Relaxed point defects in ZrN2Zn2O (P63mc)

Each is one defect in a periodic cell, named by the atoms that it adds and removes. Nearby atoms may have rearranged, and its site needn't be the most stable one. Unless it was free, the lattice is the bulk crystal's, which may come from another functional.

O in place of one Zn atom (N36O19Zn35Zr18, charge -1, atomic moments summing to 0.8 μB), loosely relaxed in r2SCAN:
108
Lattice="9.7971 0 0 4.8986 8.4846 0 0 0 15.8045" pbc="T T T"
Zr 4.922 2.844 0.03
Zr 6.517 0 0.121
Zr 3.252 0.052 0.09
Zr 3.281 5.68 0.08
Zr 9.824 5.679 0.076
N 9.783 1.891 0.932
N 3.275 1.942 1.004
N 6.57 1.918 0.964
N 4.924 4.728 0.974
N 8.144 4.722 0.988
N 11.46 4.709 1.001
N 6.483 7.559 0.961
N 13.094 7.555 0.989
N 9.835 7.57 1.064
Zn 6.567 1.907 2.931
Zn 9.822 1.899 2.894
Zn 4.925 4.731 2.942
Zn 6.53 7.559 2.924
Zn 13.097 7.559 2.945
Zn 3.29 1.915 2.958
Zn 8.184 4.727 2.957
Zn 11.461 4.728 2.956
Zn 9.823 7.563 3.02
O 1.647 0.958 3.647
O 4.929 0.977 3.668
O 8.193 0.962 3.651
O 3.296 3.795 3.669
O 6.551 3.784 3.655
O 9.817 3.78 3.651
O 4.921 6.608 3.661
O 8.166 6.616 3.657
O 11.461 6.612 3.675
Zn 1.635 0.951 5.569
Zn 4.906 0.96 5.585
Zn 8.173 0.954 5.572
Zn 3.273 3.781 5.585
Zn 6.538 3.777 5.578
Zn 9.804 3.773 5.573
Zn 4.906 6.607 5.581
Zn 8.164 6.608 5.578
Zn 11.44 6.604 5.588
N 3.278 1.903 6.518
N 6.546 1.903 6.52
N 9.809 1.899 6.521
N 4.913 4.728 6.526
N 8.175 4.728 6.515
N 11.444 4.726 6.521
N 6.542 7.556 6.518
N 9.808 7.557 6.509
N 13.077 7.556 6.519
Zr 4.881 2.814 7.926
Zr 8.146 2.811 7.929
Zr 11.41 2.811 7.927
Zr 6.514 5.641 7.925
Zr 9.775 5.638 7.919
Zr 13.045 5.642 7.926
Zr 8.142 8.47 7.919
Zr 11.415 8.473 7.921
Zr 14.676 8.472 7.928
N 1.639 0.939 8.868
N 4.896 0.942 8.874
N 8.156 0.939 8.875
N 3.266 3.773 8.885
N 6.53 3.774 8.883
N 9.795 3.779 8.868
N 4.899 6.598 8.882
N 8.163 6.6 8.881
N 11.426 6.599 8.873
Zn 4.883 0.928 10.844
Zn 11.398 6.593 10.842
Zn 1.587 0.98 10.878
Zn 8.215 0.974 10.891
Zn 9.797 3.709 10.878
Zn 3.261 3.77 10.866
Zn 6.543 3.774 10.863
Zn 4.911 6.61 10.858
Zn 8.165 6.6 10.862
O 9.802 1.886 11.448
O 3.278 1.885 11.549
O 6.511 1.884 11.525
O 4.902 4.719 11.549
O 13.047 7.524 11.527
O 8.173 4.723 11.554
O 11.428 4.726 11.554
O 6.544 7.548 11.553
O 9.792 7.543 11.583
Zn 6.363 1.899 13.431
Zn 12.995 7.274 13.412
Zn 3.241 1.872 13.473
Zn 4.905 4.708 13.479
Zn 8.223 4.715 13.474
Zn 11.392 4.685 13.477
Zn 6.574 7.616 13.472
Zn 9.778 7.554 13.525
O 9.069 1.424 14.064
N 7.9 0.75 14.296
N 6.555 3.748 14.385
N 3.269 3.778 14.401
N 4.896 6.615 14.379
N 1.808 0.904 14.525
N 4.877 0.939 14.459
N 9.819 3.937 14.545
N 8.159 6.6 14.458
N 11.411 6.59 14.458
Zr 9.815 0.077 15.67
Zr 1.636 2.833 15.709
Zr 8.229 2.932 15.754
Zr 6.548 5.719 15.79

O in place of one Zn atom (N36O19Zn35Zr18, charge -3, atomic moments summing to 0.8 μB), loosely relaxed in r2SCAN:
108
Lattice="9.7971 0 0 4.8986 8.4846 0 0 0 15.8045" pbc="T T T"
Zr 4.895 2.81 0.026
Zr 6.567 5.669 0.005
Zr 13.043 5.654 0.023
Zr 3.239 0.018 0.149
Zr 9.803 5.615 0.149
Zr 11.43 8.482 0.143
N 4.902 4.714 0.947
N 3.243 1.949 0.962
N 6.551 1.934 0.962
N 9.8 1.887 0.975
N 8.122 4.666 0.97
N 11.475 4.658 0.965
N 6.474 7.523 0.972
N 13.115 7.529 0.964
N 9.821 7.556 1.08
Zn 3.257 1.909 2.892
Zn 6.561 1.91 2.897
Zn 9.817 1.899 2.875
Zn 4.904 4.717 2.894
Zn 8.164 4.695 2.905
Zn 11.446 4.691 2.895
Zn 6.519 7.549 2.907
Zn 13.097 7.555 2.9
Zn 9.815 7.552 3.014
O 1.646 0.942 3.674
O 8.172 0.947 3.67
O 4.909 0.976 3.675
O 3.282 3.779 3.675
O 6.527 3.781 3.672
O 9.803 3.781 3.677
O 4.906 6.591 3.672
O 8.157 6.592 3.674
O 11.464 6.589 3.674
Zn 1.637 0.948 5.578
Zn 8.171 0.948 5.574
Zn 4.903 0.96 5.578
Zn 3.272 3.775 5.58
Zn 6.535 3.775 5.579
Zn 9.803 3.773 5.58
Zn 4.904 6.601 5.578
Zn 8.163 6.598 5.579
Zn 11.446 6.595 5.578
N 3.277 1.899 6.534
N 6.542 1.899 6.531
N 9.807 1.894 6.538
N 4.91 4.724 6.537
N 8.172 4.723 6.531
N 11.445 4.722 6.535
N 6.54 7.548 6.53
N 13.077 7.548 6.53
N 9.809 7.552 6.514
Zr 4.881 2.81 7.93
Zr 8.146 2.809 7.935
Zr 11.409 2.807 7.938
Zr 6.511 5.637 7.931
Zr 9.775 5.634 7.922
Zr 13.046 5.638 7.93
Zr 8.14 8.466 7.921
Zr 11.415 8.467 7.917
Zr 14.676 8.467 7.935
N 1.64 0.932 8.87
N 4.897 0.936 8.872
N 8.152 0.933 8.866
N 3.267 3.769 8.884
N 6.528 3.77 8.884
N 9.795 3.779 8.869
N 4.899 6.594 8.886
N 8.163 6.597 8.88
N 11.426 6.597 8.873
Zn 4.889 0.919 10.858
Zn 1.585 0.969 10.91
Zn 8.201 0.967 10.904
Zn 9.794 3.724 10.908
Zn 3.26 3.769 10.879
Zn 6.538 3.773 10.879
Zn 4.9 6.61 10.881
Zn 8.172 6.607 10.87
Zn 11.408 6.605 10.86
O 9.792 1.888 11.387
O 3.28 1.879 11.517
O 6.509 1.88 11.506
O 4.9 4.717 11.529
O 8.166 4.732 11.534
O 11.43 4.731 11.522
O 6.545 7.539 11.536
O 13.045 7.531 11.516
O 9.794 7.54 11.585
Zn 6.456 1.873 13.445
Zn 3.346 1.845 13.46
Zn 4.91 4.726 13.486
Zn 8.212 4.773 13.48
Zn 11.426 4.798 13.465
Zn 13.002 7.503 13.458
Zn 6.604 7.561 13.482
Zn 9.793 7.54 13.578
O 9.613 1.728 14.281
N 3.26 3.768 14.328
N 6.55 3.765 14.335
N 4.898 6.627 14.336
N 7.819 0.764 14.43
N 4.915 0.943 14.442
N 11.435 6.607 14.45
N 1.974 0.804 14.495
N 9.832 4.117 14.499
N 8.157 6.594 14.459
Zr 11.304 2.745 15.462
Zr 9.792 0.091 15.575
Zr 8.257 2.762 15.55

O in place of one Zr atom (N36O19Zn36Zr17, charge -2, atomic moments summing to 1.6 μB), loosely relaxed in r2SCAN:
108
Lattice="9.7971 0 0 4.8986 8.4846 0 0 0 15.8045" pbc="T T T"
Zr 4.913 2.783 0.002
Zr 3.319 5.728 0.012
Zr 6.511 5.733 0.018
Zr 8.082 8.446 0.004
Zr 11.536 8.445 0.008
Zr 9.815 5.648 0.06
N 3.231 1.889 0.935
N 6.579 1.889 0.934
N 8.185 4.612 0.919
N 11.413 4.609 0.921
N 9.801 7.537 0.935
O 9.793 0.671 1.005
N 4.904 4.665 0.96
N 9.802 1.926 1.119
N 6.788 7.364 1.092
N 12.812 7.352 1.096
Zn 3.288 1.929 2.882
Zn 6.551 1.93 2.882
Zn 4.919 4.758 2.901
Zn 8.154 4.782 2.855
Zn 11.471 4.779 2.856
Zn 9.817 7.554 2.881
Zn 6.55 7.576 2.956
Zn 13.093 7.57 2.956
Zn 9.814 1.995 3.182
O 4.916 0.973 3.636
O 1.65 0.991 3.671
O 8.18 0.987 3.671
O 3.276 3.803 3.65
O 6.552 3.801 3.653
O 9.809 3.871 3.673
O 4.919 6.627 3.683
O 8.205 6.613 3.689
O 11.424 6.612 3.688
Zn 1.655 0.949 5.589
Zn 4.902 0.945 5.551
Zn 8.154 0.95 5.59
Zn 3.265 3.789 5.562
Zn 6.54 3.79 5.564
Zn 9.804 3.83 5.591
Zn 4.904 6.608 5.588
Zn 8.186 6.602 5.585
Zn 11.421 6.602 5.584
N 3.278 1.904 6.518
N 6.538 1.904 6.518
N 9.807 1.913 6.512
N 4.907 4.733 6.525
N 8.174 4.735 6.547
N 11.44 4.735 6.545
N 6.543 7.559 6.534
N 9.807 7.56 6.545
N 13.071 7.56 6.533
Zr 4.877 2.815 7.9
Zr 8.143 2.815 7.922
Zr 11.407 2.815 7.923
Zr 6.511 5.644 7.929
Zr 13.041 5.645 7.929
Zr 8.142 8.469 7.927
Zr 11.41 8.47 7.925
Zr 14.674 8.468 7.932
Zr 9.774 5.645 7.961
N 1.626 0.947 8.876
N 4.894 0.949 8.859
N 8.163 0.948 8.877
N 3.263 3.772 8.863
N 6.526 3.772 8.862
N 9.793 3.766 8.891
N 4.895 6.604 8.886
N 8.155 6.607 8.9
N 11.43 6.607 8.896
Zn 4.886 0.904 10.836
Zn 6.526 3.75 10.844
Zn 3.245 3.75 10.846
Zn 1.606 0.909 10.872
Zn 8.167 0.909 10.874
Zn 9.785 3.723 10.889
Zn 4.885 6.579 10.886
Zn 8.131 6.598 10.901
Zn 11.437 6.601 10.896
O 3.262 1.865 11.475
O 6.513 1.864 11.475
O 4.889 4.669 11.5
O 8.154 4.695 11.53
O 11.418 4.698 11.528
O 9.786 7.523 11.55
O 9.787 1.852 11.56
O 6.504 7.526 11.581
O 13.067 7.525 11.582
Zn 3.315 1.797 13.408
Zn 6.48 1.798 13.409
Zn 4.906 4.647 13.447
Zn 9.799 1.671 13.535
Zn 8.165 4.77 13.463
Zn 11.425 4.766 13.463
Zn 9.795 7.543 13.513
Zn 6.369 7.592 13.578
Zn 13.215 7.587 13.576
N 1.717 0.97 14.325
N 8.074 0.968 14.322
N 3.263 3.711 14.349
N 4.896 6.422 14.349
N 4.897 0.935 14.374
N 6.535 3.701 14.352
N 9.794 3.732 14.358
N 8.143 6.585 14.392
N 11.437 6.581 14.396
Zr 1.746 2.846 15.563
Zr 8.084 2.849 15.557

O in place of one Zr atom (N36O19Zn36Zr17, charge -4), loosely relaxed in r2SCAN:
108
Lattice="9.7971 0 0 4.8986 8.4846 0 0 0 15.8045" pbc="T T T"
Zr 9.823 5.637 0.035
O 9.801 1.351 0.402
N 3.257 1.863 0.942
N 6.556 1.866 0.945
N 8.141 4.711 0.913
N 11.464 4.711 0.92
N 9.804 7.54 0.909
N 4.905 4.669 0.955
N 6.717 7.433 1.031
N 12.891 7.423 1.033
N 9.814 2.466 1.356
Zn 11.436 4.748 2.849
Zn 8.195 4.751 2.842
Zn 9.805 7.543 2.842
Zn 3.269 1.892 2.871
Zn 6.555 1.898 2.875
Zn 4.914 4.723 2.881
Zn 6.53 7.549 2.899
Zn 13.086 7.553 2.9
Zn 9.815 1.928 3.174
O 1.663 0.934 3.718
O 8.161 0.939 3.713
O 4.911 0.953 3.654
O 3.269 3.774 3.661
O 6.557 3.779 3.661
O 9.811 3.886 3.75
O 4.907 6.598 3.687
O 8.191 6.611 3.687
O 11.423 6.613 3.686
Zn 1.66 0.928 5.615
Zn 4.904 0.934 5.557
Zn 8.155 0.932 5.611
Zn 3.263 3.773 5.563
Zn 6.545 3.775 5.562
Zn 9.805 3.818 5.63
Zn 4.904 6.596 5.583
Zn 8.189 6.59 5.576
Zn 11.419 6.591 5.575
N 3.279 1.891 6.538
N 6.541 1.892 6.534
N 9.809 1.894 6.544
N 4.91 4.717 6.531
N 8.171 4.725 6.567
N 11.445 4.725 6.566
N 6.544 7.539 6.551
N 9.808 7.544 6.553
N 13.073 7.542 6.551
Zr 4.882 2.799 7.906
Zr 8.145 2.799 7.943
Zr 11.406 2.798 7.946
Zr 6.516 5.632 7.934
Zr 13.041 5.632 7.935
Zr 8.143 8.451 7.943
Zr 11.411 8.455 7.937
Zr 9.774 5.632 7.977
Zr 14.677 8.457 7.956
N 1.632 0.93 8.895
N 4.895 0.931 8.858
N 8.16 0.931 8.893
N 3.268 3.758 8.863
N 6.526 3.761 8.866
N 9.794 3.755 8.909
N 4.897 6.586 8.889
N 8.157 6.591 8.913
N 11.432 6.592 8.908
Zn 4.887 0.891 10.848
Zn 1.615 0.913 10.925
Zn 8.149 0.911 10.921
Zn 9.784 3.713 10.934
Zn 3.241 3.752 10.858
Zn 6.53 3.755 10.859
Zn 4.884 6.573 10.906
Zn 8.132 6.579 10.936
Zn 11.44 6.579 10.93
O 3.281 1.87 11.437
O 6.493 1.872 11.441
O 4.886 4.666 11.474
O 8.154 4.682 11.54
O 11.419 4.682 11.538
O 9.789 7.511 11.534
O 9.781 1.842 11.55
O 6.505 7.513 11.55
O 13.064 7.514 11.551
Zn 3.328 1.874 13.409
Zn 6.47 1.868 13.411
Zn 4.902 4.628 13.447
Zn 8.141 4.671 13.519
Zn 11.447 4.668 13.517
Zn 9.794 7.535 13.514
Zn 9.797 1.635 13.574
Zn 6.372 7.589 13.574
Zn 13.203 7.575 13.57
N 1.782 0.969 14.208
N 8.013 0.961 14.215
N 4.892 6.425 14.282
N 4.896 0.93 14.352
N 3.267 3.712 14.366
N 6.523 3.702 14.356
N 9.79 3.72 14.373
N 8.141 6.569 14.357
N 11.43 6.564 14.363
Zr 4.92 2.807 15.738
Zr 1.596 2.723 15.757
Zr 8.241 2.734 15.762
Zr 3.319 5.725 15.8
Zr 6.517 5.736 15.802
Zr 8.087 8.452 15.763
Zr 11.544 8.453 15.765

O in place of one Zr atom (N36O19Zn36Zr17, charge -1, atomic moments summing to 0.8 μB), loosely relaxed in r2SCAN:
108
Lattice="9.7971 0 0 4.8986 8.4846 0 0 0 15.8045" pbc="T T T"
Zr 4.916 2.832 0.036
Zr 6.508 5.76 0.023
Zr 13.119 5.766 0.02
Zr 9.813 5.67 0.071
N 3.228 1.914 0.934
N 6.585 1.911 0.938
N 8.168 4.636 0.922
N 11.429 4.631 0.926
N 9.797 7.554 0.942
O 9.8 0.442 0.995
N 4.902 4.707 0.977
N 9.807 1.662 1.073
N 12.835 7.437 1.097
N 6.754 7.45 1.094
Zn 3.293 1.91 2.891
Zn 6.541 1.909 2.895
Zn 4.913 4.74 2.932
Zn 8.144 4.749 2.873
Zn 11.469 4.748 2.877
Zn 9.81 7.546 2.892
Zn 6.557 7.548 2.989
Zn 13.065 7.541 2.988
Zn 9.807 1.948 3.204
O 4.913 0.956 3.636
O 3.273 3.783 3.65
O 9.803 3.831 3.649
O 1.654 0.976 3.664
O 8.169 0.968 3.669
O 6.545 3.781 3.654
O 4.911 6.616 3.682
O 8.201 6.592 3.68
O 11.413 6.591 3.682
Zn 1.66 0.943 5.591
Zn 4.903 0.942 5.557
Zn 8.154 0.944 5.597
Zn 3.266 3.782 5.567
Zn 6.541 3.782 5.57
Zn 9.804 3.821 5.583
Zn 4.904 6.603 5.593
Zn 8.186 6.595 5.584
Zn 11.421 6.597 5.586
N 3.278 1.897 6.513
N 6.539 1.897 6.517
N 9.811 1.907 6.503
N 4.908 4.727 6.521
N 8.178 4.728 6.538
N 11.439 4.728 6.532
N 6.547 7.553 6.527
N 9.807 7.553 6.534
N 13.071 7.553 6.532
Zr 4.874 2.811 7.899
Zr 8.147 2.811 7.92
Zr 11.411 2.815 7.92
Zr 6.511 5.64 7.925
Zr 13.04 5.635 7.927
Zr 8.148 8.467 7.924
Zr 11.405 8.464 7.925
Zr 14.679 8.468 7.931
Zr 9.781 5.641 7.955
N 1.631 0.945 8.875
N 4.896 0.947 8.859
N 8.163 0.942 8.875
N 3.264 3.767 8.863
N 6.528 3.767 8.858
N 9.796 3.763 8.886
N 4.894 6.6 8.883
N 8.158 6.602 8.891
N 11.434 6.603 8.893
Zn 4.888 0.913 10.827
Zn 3.25 3.758 10.837
Zn 6.527 3.758 10.832
Zn 1.609 0.917 10.865
Zn 8.17 0.919 10.865
Zn 9.787 3.732 10.876
Zn 4.888 6.59 10.876
Zn 8.134 6.607 10.882
Zn 11.438 6.608 10.881
O 3.267 1.873 11.483
O 6.514 1.874 11.481
O 4.892 4.679 11.508
O 8.156 4.704 11.528
O 11.422 4.705 11.53
O 9.79 1.861 11.563
O 6.508 7.533 11.587
O 9.788 7.531 11.554
O 13.068 7.534 11.587
Zn 3.326 1.821 13.403
Zn 6.472 1.825 13.401
Zn 4.901 4.675 13.443
Zn 8.175 4.793 13.448
Zn 9.805 1.688 13.524
Zn 11.421 4.791 13.45
Zn 9.795 7.542 13.502
Zn 6.377 7.606 13.568
Zn 13.204 7.605 13.566
N 1.723 0.988 14.334
N 8.072 0.992 14.33
N 4.899 0.949 14.39
N 3.27 3.73 14.372
N 6.533 3.727 14.372
N 9.797 3.744 14.384
N 4.894 6.443 14.363
N 8.143 6.595 14.405
N 11.438 6.593 14.408
Zr 8.066 2.867 15.542
Zr 1.757 2.874 15.551
Zr 3.205 0.013 15.777
Zr 6.614 0.012 15.78

O in place of one Zr atom (N36O19Zn36Zr17, charge -3, atomic moments summing to 0.8 μB), loosely relaxed in r2SCAN:
108
Lattice="9.7971 0 0 4.8986 8.4846 0 0 0 15.8045" pbc="T T T"
Zr 9.825 5.633 0.048
Zr 3.324 5.739 0.008
Zr 6.515 5.745 0.006
Zr 8.099 8.436 0.01
O 9.804 1.345 0.368
N 3.26 1.865 0.944
N 6.549 1.863 0.944
N 8.136 4.706 0.913
N 11.468 4.709 0.917
N 9.809 7.536 0.924
N 4.903 4.675 0.963
N 6.714 7.436 1.043
N 12.895 7.425 1.048
N 9.809 2.433 1.335
Zn 3.27 1.891 2.887
Zn 6.553 1.896 2.887
Zn 4.91 4.721 2.901
Zn 8.185 4.744 2.855
Zn 11.436 4.744 2.858
Zn 9.809 7.538 2.87
Zn 6.532 7.55 2.921
Zn 13.09 7.553 2.925
Zn 9.814 1.922 3.171
O 4.911 0.951 3.65
O 1.663 0.936 3.71
O 8.158 0.94 3.707
O 3.266 3.774 3.656
O 6.552 3.776 3.658
O 9.807 3.877 3.732
O 4.909 6.596 3.684
O 8.19 6.605 3.681
O 11.426 6.606 3.681
Zn 1.658 0.929 5.611
Zn 4.904 0.935 5.558
Zn 8.153 0.933 5.609
Zn 3.263 3.773 5.563
Zn 6.544 3.774 5.565
Zn 9.803 3.817 5.62
Zn 4.904 6.595 5.585
Zn 8.186 6.589 5.575
Zn 11.42 6.59 5.576
N 3.278 1.89 6.531
N 6.54 1.891 6.535
N 9.81 1.895 6.537
N 4.908 4.717 6.528
N 6.545 7.538 6.546
N 9.807 7.543 6.544
N 13.072 7.54 6.547
N 8.171 4.726 6.561
N 11.444 4.724 6.556
Zr 4.873 2.801 7.905
Zr 8.149 2.803 7.936
Zr 11.41 2.806 7.937
Zr 6.514 5.631 7.931
Zr 13.036 5.626 7.934
Zr 11.405 8.448 7.934
Zr 4.882 8.454 7.945
Zr 8.147 8.451 7.936
Zr 9.78 5.632 7.969
N 1.633 0.933 8.882
N 4.896 0.933 8.862
N 8.159 0.929 8.88
N 3.265 3.758 8.87
N 6.525 3.758 8.862
N 9.795 3.756 8.906
N 4.893 6.586 8.886
N 8.158 6.59 8.908
N 11.433 6.591 8.908
Zn 4.887 0.89 10.844
Zn 6.529 3.754 10.846
Zn 1.616 0.907 10.889
Zn 8.154 0.903 10.888
Zn 9.784 3.723 10.917
Zn 3.243 3.752 10.854
Zn 4.886 6.57 10.893
Zn 8.134 6.579 10.92
Zn 11.438 6.577 10.916
O 9.785 1.842 11.544
O 3.273 1.865 11.463
O 6.503 1.869 11.454
O 4.889 4.664 11.488
O 8.151 4.683 11.546
O 11.419 4.683 11.546
O 9.788 7.51 11.543
O 6.508 7.517 11.557
O 13.064 7.514 11.556
Zn 3.355 1.898 13.411
Zn 6.462 1.884 13.403
Zn 4.904 4.645 13.449
Zn 9.79 1.673 13.536
Zn 8.14 4.68 13.51
Zn 11.443 4.677 13.511
Zn 9.795 7.514 13.51
Zn 6.403 7.581 13.562
Zn 13.188 7.568 13.558
N 1.777 0.974 14.221
N 8.009 0.954 14.219
N 4.891 0.923 14.328
N 4.897 6.445 14.284
N 3.264 3.712 14.368
N 6.518 3.702 14.369
N 9.786 3.716 14.372
N 8.138 6.572 14.374
N 11.433 6.565 14.38
Zr 1.602 2.732 15.766
Zr 8.226 2.742 15.76
Zr 4.926 2.83 15.783
Zr 11.548 8.44 15.802

O in place of one Zr atom (N36O19Zn36Zr17, charge +1, atomic moments summing to 0.8 μB), loosely relaxed in r2SCAN:
108
Lattice="9.7971 0 0 4.8986 8.4846 0 0 0 15.8045" pbc="T T T"
Zr 13.087 5.748 0.038
Zr 11.522 8.47 0.037
Zr 4.948 2.863 0.099
Zr 9.785 5.659 0.098
O 0.292 0.173 0.671
N 3.274 1.893 0.93
N 8.105 4.683 0.936
N 9.957 1.478 1.019
N 6.583 1.896 0.992
N 11.404 4.626 0.953
N 4.933 4.76 0.991
N 9.705 7.568 0.957
N 6.258 7.882 1.017
N 12.814 7.402 1.126
Zn 3.311 1.912 2.905
Zn 8.155 4.709 2.913
Zn 11.459 4.726 2.919
Zn 9.822 7.562 2.922
Zn 6.563 1.901 2.966
Zn 9.866 1.873 3.036
Zn 4.927 4.736 2.966
Zn 13.06 7.542 3.022
Zn 6.556 7.608 3.032
O 4.923 0.956 3.642
O 3.288 3.787 3.639
O 9.802 3.759 3.614
O 8.155 6.61 3.616
O 1.706 0.984 3.688
O 8.209 0.962 3.658
O 6.548 3.781 3.66
O 4.936 6.63 3.657
O 11.401 6.583 3.678
Zn 4.905 0.943 5.568
Zn 1.657 0.957 5.613
Zn 8.177 0.953 5.591
Zn 3.269 3.777 5.565
Zn 6.547 3.78 5.582
Zn 9.802 3.783 5.559
Zn 4.914 6.607 5.59
Zn 8.177 6.598 5.56
Zn 11.422 6.595 5.591
N 3.286 1.901 6.516
N 6.548 1.895 6.51
N 9.815 1.902 6.517
N 4.913 4.728 6.507
N 8.187 4.73 6.515
N 11.44 4.718 6.516
N 6.551 7.553 6.519
N 9.803 7.551 6.518
N 13.076 7.552 6.516
Zr 4.876 2.813 7.9
Zr 8.146 2.809 7.922
Zr 11.415 2.818 7.923
Zr 6.509 5.638 7.921
Zr 9.782 5.639 7.935
Zr 13.045 5.635 7.916
Zr 8.152 8.471 7.923
Zr 11.409 8.47 7.917
Zr 14.679 8.471 7.934
N 1.632 0.941 8.876
N 4.903 0.946 8.857
N 8.162 0.94 8.883
N 3.27 3.771 8.858
N 6.533 3.768 8.86
N 9.797 3.766 8.885
N 4.896 6.597 8.881
N 8.161 6.598 8.883
N 11.437 6.601 8.883
Zn 4.895 0.924 10.818
Zn 3.247 3.78 10.819
Zn 6.531 3.771 10.826
Zn 1.602 0.925 10.856
Zn 8.154 0.93 10.865
Zn 9.783 3.747 10.867
Zn 4.882 6.596 10.864
Zn 8.137 6.599 10.865
Zn 11.441 6.606 10.865
O 3.27 1.889 11.47
O 6.504 1.893 11.524
O 4.892 4.686 11.524
O 9.78 1.871 11.578
O 8.155 4.709 11.567
O 11.419 4.71 11.557
O 6.511 7.534 11.577
O 9.788 7.537 11.557
O 13.062 7.541 11.602
Zn 3.296 1.905 13.365
Zn 6.464 1.879 13.432
Zn 4.863 4.661 13.433
Zn 9.782 1.715 13.522
Zn 8.18 4.725 13.479
Zn 11.401 4.77 13.472
Zn 9.831 7.491 13.471
Zn 6.38 7.617 13.52
Zn 13.186 7.61 13.56
N 1.735 1.003 14.294
N 4.864 0.952 14.407
N 8.031 0.994 14.364
N 3.257 3.736 14.408
N 9.78 3.731 14.439
N 4.88 6.457 14.366
N 8.126 6.603 14.441
N 11.422 6.595 14.445
N 6.532 3.769 14.465
Zr 3.332 0.081 15.638
Zr 1.731 2.85 15.632
Zr 8.15 2.782 15.71
Zr 6.477 5.689 15.713

N in place of one O atom (N37O17Zn36Zr18, charge -1), loosely relaxed in r2SCAN:
108
Lattice="9.7971 0 0 4.8986 8.4846 0 0 0 15.8045" pbc="T T T"
Zr 0.017 0.026 0.007
Zr 3.288 0.022 0.027
Zr 6.554 0.022 0.03
Zr 1.656 2.846 0.008
Zr 4.924 2.845 0.011
Zr 8.188 2.843 0.008
Zr 3.284 5.679 0.011
Zr 6.556 5.679 0.011
Zr 9.821 5.678 0.026
N 3.276 1.894 0.986
N 6.532 1.893 0.987
N 9.803 1.89 0.985
N 4.903 4.719 0.972
N 8.164 4.719 0.981
N 11.439 4.718 0.984
N 6.531 7.543 0.982
N 9.802 7.548 0.99
N 13.068 7.54 0.985
Zn 4.917 4.725 2.943
Zn 8.18 4.725 2.95
Zn 3.287 1.898 2.954
Zn 6.549 1.897 2.954
Zn 9.816 1.896 2.954
Zn 11.45 4.726 2.951
Zn 6.548 7.552 2.951
Zn 9.814 7.554 2.957
Zn 13.081 7.552 2.953
O 1.65 0.952 3.659
O 4.915 0.953 3.66
O 8.181 0.952 3.661
O 3.284 3.782 3.656
O 6.545 3.781 3.658
O 9.813 3.781 3.656
O 4.914 6.606 3.657
O 8.177 6.608 3.655
O 11.446 6.609 3.657
Zn 1.639 0.945 5.585
Zn 4.902 0.946 5.585
Zn 8.168 0.945 5.587
Zn 3.27 3.775 5.582
Zn 6.536 3.774 5.583
Zn 9.802 3.776 5.582
Zn 4.902 6.602 5.582
Zn 8.168 6.602 5.58
Zn 11.433 6.604 5.582
N 3.275 1.898 6.516
N 6.539 1.896 6.519
N 9.807 1.895 6.517
N 4.908 4.722 6.52
N 8.172 4.723 6.513
N 11.441 4.724 6.512
N 6.539 7.545 6.515
N 9.805 7.549 6.506
N 13.072 7.547 6.519
Zr 4.873 2.808 7.927
Zr 8.146 2.809 7.933
Zr 11.406 2.812 7.93
Zr 6.509 5.63 7.926
Zr 9.775 5.635 7.924
Zr 13.037 5.628 7.926
Zr 8.141 8.463 7.924
Zr 11.402 8.46 7.925
Zr 14.675 8.467 7.931
N 1.64 0.937 8.858
N 4.893 0.939 8.875
N 8.145 0.93 8.856
N 3.263 3.765 8.882
N 6.524 3.763 8.879
N 9.794 3.78 8.858
N 4.892 6.589 8.876
N 8.158 6.592 8.871
N 11.426 6.592 8.874
Zn 4.884 0.931 10.854
Zn 1.554 0.979 10.872
Zn 8.227 0.978 10.872
Zn 9.792 3.681 10.872
Zn 3.239 3.754 10.866
Zn 6.534 3.757 10.864
Zn 4.889 6.602 10.862
Zn 8.151 6.589 10.851
Zn 11.413 6.59 10.853
O 4.888 4.706 11.549
O 6.537 7.519 11.55
O 13.037 7.516 11.548
O 3.282 1.876 11.558
O 6.497 1.874 11.551
N 9.789 1.879 11.567
O 8.151 4.726 11.552
O 11.43 4.731 11.557
O 9.784 7.533 11.559
Zn 9.794 1.884 13.447
Zn 3.252 1.873 13.475
Zn 6.535 1.874 13.469
Zn 4.895 4.71 13.47
Zn 8.17 4.705 13.469
Zn 11.418 4.708 13.474
Zn 6.527 7.547 13.467
Zn 9.792 7.537 13.483
Zn 13.057 7.549 13.465
N 4.891 0.933 14.432
N 3.258 3.761 14.423
N 6.524 3.761 14.42
N 4.888 6.593 14.42
N 8.154 6.59 14.432
N 11.422 6.593 14.431
N 1.636 0.924 14.467
N 8.144 0.927 14.461
N 9.788 3.778 14.467
